Relaxed point defects in SrMg2N2 (P-3m1)

Each is one defect in a periodic cell, named by the atoms that it adds and removes. Nearby atoms may have rearranged, and its site needn't be the most stable one. Unless it was free, the lattice is the bulk crystal's, which may come from another functional.

Mg in place of one N atom (Mg25N23Sr12, charge +2, atomic moments summing to 0.3 μB), loosely relaxed in r2SCAN:
60
Lattice="7.2231 0 -6.3458 -3.6115 6.2554 -6.3458 3.6115 6.2554 6.3458" pbc="T T T"
Mg 3.603 4.165 -8.652
Mg 1.7 7.205 -8.742
Mg 5.477 7.189 -8.717
N 1.802 5.167 -8.111
N 5.414 5.154 -8.105
Sr 5.388 3.055 -6.367
Sr 0.006 6.188 -6.318
Sr 3.576 6.173 -6.303
Sr 7.214 6.202 -6.319
Sr 5.512 9.365 -6.254
Sr 1.754 9.319 -6.222
N 5.398 0.985 -4.591
N 3.552 4.081 -4.557
N -1.807 7.224 -4.566
N -0.003 4.097 -4.538
N 7.211 4.16 -4.469
N 1.782 7.217 -4.533
N 3.622 10.41 -4.509
N 7.231 10.418 -4.521
N 5.572 7.155 -4.392
Mg 7.215 1.974 -4.147
Mg 3.593 8.304 -4.081
Mg 3.572 2.034 -4.006
Mg 5.266 5.044 -4.026
Mg -1.791 5.13 -3.989
Mg 1.792 5.151 -3.962
Mg -0.009 8.264 -3.985
Mg 7.278 8.441 -3.98
Mg 5.414 11.41 -3.975
Mg 7.207 6.158 -3.029
Mg 1.815 0.966 -2.324
Mg 7.2 3.813 -2.298
Mg 0.013 4.128 -2.318
Mg 3.611 4.097 -2.3
Mg 1.804 7.239 -2.337
Mg 9.235 7.282 -2.29
Mg 5.233 7.356 -2.295
Mg 0.016 10.334 -2.31
Mg 3.604 10.373 -2.339
N 5.522 5.182 -1.87
N 8.904 5.157 -1.873
N 3.61 2.026 -1.778
N 7.241 8.157 -1.841
N -0.029 8.273 -1.758
N 1.783 11.404 -1.752
N 0.064 2.055 -1.74
N 1.829 5.155 -1.746
N 3.542 8.323 -1.736
Sr 1.829 3.052 -0.05
Sr 3.603 6.19 0.045
Sr 1.828 9.332 -0.018
Sr 5.411 9.351 0.046
Sr 0.033 12.405 0.037
Sr 7.203 6.171 0.073
N 3.663 4.073 1.809
N 5.395 7.231 1.801
N 1.747 7.158 1.914
Mg 1.932 5.01 2.322
Mg 5.419 5.158 2.391
Mg 3.647 8.307 2.355

Mg in place of one N atom (Mg25N23Sr12, charge +4, atomic moments summing to 0.3 μB), relaxed in r2SCAN:
60
Lattice="7.2231 0 -6.3458 -3.6115 6.2554 -6.3458 3.6115 6.2554 6.3458" pbc="T T T"
Mg 3.539 4.138 -8.658
Mg 5.71 6.987 -8.683
Mg 1.397 7.077 -8.735
N 5.371 5.107 -8.083
N 1.75 5.164 -8.108
Sr 5.334 3.115 -6.385
Sr -0.064 6.198 -6.284
Sr 3.548 6.163 -6.281
Sr 5.471 9.375 -6.25
Sr 7.23 6.187 -6.197
N 3.557 4.17 -4.56
N 1.844 7.232 -4.589
N 5.41 7.259 -4.566
N 3.566 10.389 -4.584
N 7.169 10.399 -4.567
N 5.269 0.978 -4.497
N -0.059 4.172 -4.535
N 7.325 4.069 -4.363
N -1.88 7.43 -4.35
Mg 6.959 1.961 -4.045
Mg 3.499 2.152 -4.001
Mg -1.896 5.095 -3.988
Mg 1.75 5.181 -3.977
Mg 5.272 5.204 -3.984
Mg 0.217 8.26 -4.034
Mg 3.587 8.307 -4.007
Mg 7.2 8.329 -3.972
Mg 5.385 11.378 -4.002
Mg 7.154 4.664 -2.374
Mg 1.762 1.024 -2.328
Mg -0.034 4.145 -2.325
Mg 3.546 4.174 -2.315
Mg 1.827 7.242 -2.296
Mg 5.39 7.318 -2.338
Mg 8.995 7.364 -2.304
Mg 0.185 10.443 -2.258
Mg 3.569 10.372 -2.332
N 9.088 5.103 -1.866
N -0.082 8.372 -1.862
N 3.544 2.101 -1.751
N 5.332 5.24 -1.759
N 3.573 8.315 -1.772
N 7.194 8.314 -1.759
N -0.034 2.059 -1.729
N 1.751 5.2 -1.741
N 1.842 11.487 -1.738
Sr 1.766 3.109 -0.062
Sr 3.628 6.291 -0.055
Sr 5.343 3.167 0.012
Sr 10.798 6.232 -0.027
Sr 5.355 9.368 0.002
Sr 7.17 6.303 0.141
Sr 1.817 9.334 0.06
N 5.368 7.28 1.808
N 1.79 7.363 1.797
N 3.539 4.077 1.903
Mg 2.013 5.451 2.34
Mg 5.418 5.218 2.36
Mg 3.599 8.344 2.372
Mg 1.806 3.136 3.021

Mg in place of one N atom (Mg25N23Sr12, charge -2, atomic moments summing to 0.4 μB), loosely relaxed in r2SCAN:
60
Lattice="7.2231 0 -6.3458 -3.6115 6.2554 -6.3458 3.6115 6.2554 6.3458" pbc="T T T"
Mg 3.639 4.144 -8.682
Mg 5.674 7.109 -8.707
Mg 1.554 7.15 -8.737
N 5.487 5.066 -8.164
N 1.776 5.099 -8.138
Mg 3.654 8.362 -7.679
Sr 7.233 0.02 -6.324
Sr 5.43 3.105 -6.328
Sr 3.548 5.999 -6.3
Sr 0.027 6.245 -6.313
Sr 7.149 6.312 -6.307
Sr 5.685 9.519 -6.347
N 5.382 1.004 -4.598
N 7.21 4.232 -4.595
N -1.746 7.272 -4.605
N 0.024 4.147 -4.549
N 3.601 4.139 -4.51
N 1.783 7.265 -4.514
N 5.489 7.288 -4.451
N 7.254 10.419 -4.502
Mg 3.646 8.365 -4.387
N 3.598 10.496 -4.45
Mg 3.554 2.095 -4.018
Mg 7.231 2.086 -4.005
Mg -1.79 5.139 -4.009
Mg 1.779 5.213 -3.963
Mg 5.362 5.248 -3.976
Mg 0.034 8.369 -3.981
Mg 5.426 11.404 -3.973
Mg 7.23 8.321 -3.946
Mg 7.192 4.483 -2.356
Mg 1.907 7.339 -2.376
Mg 0.027 10.466 -2.357
Mg 1.771 1.034 -2.32
Mg 0.03 4.128 -2.321
Mg 3.588 4.17 -2.35
Mg 9.044 7.337 -2.319
Mg 5.338 7.367 -2.348
Mg 3.592 10.337 -2.347
N 0.007 2.074 -1.768
N 3.494 2.087 -1.814
N 1.806 5.212 -1.776
N 5.301 5.326 -1.803
N 9.102 5.319 -1.82
N 0.127 8.375 -1.827
N 1.814 11.478 -1.753
N 7.224 8.345 -1.748
N 3.605 8.35 -1.628
Sr 1.783 3.148 0.001
Sr 5.183 3.234 0.043
Sr 7.201 6.165 0.039
Sr 3.589 6.27 -0.018
Sr 1.832 9.372 0
Sr 5.413 9.355 -0.015
N 3.599 4.209 1.835
N 1.809 7.333 1.803
N 5.391 7.286 1.807
Mg 1.836 5.26 2.335
Mg 3.614 8.332 2.343
Mg 5.437 5.238 2.387
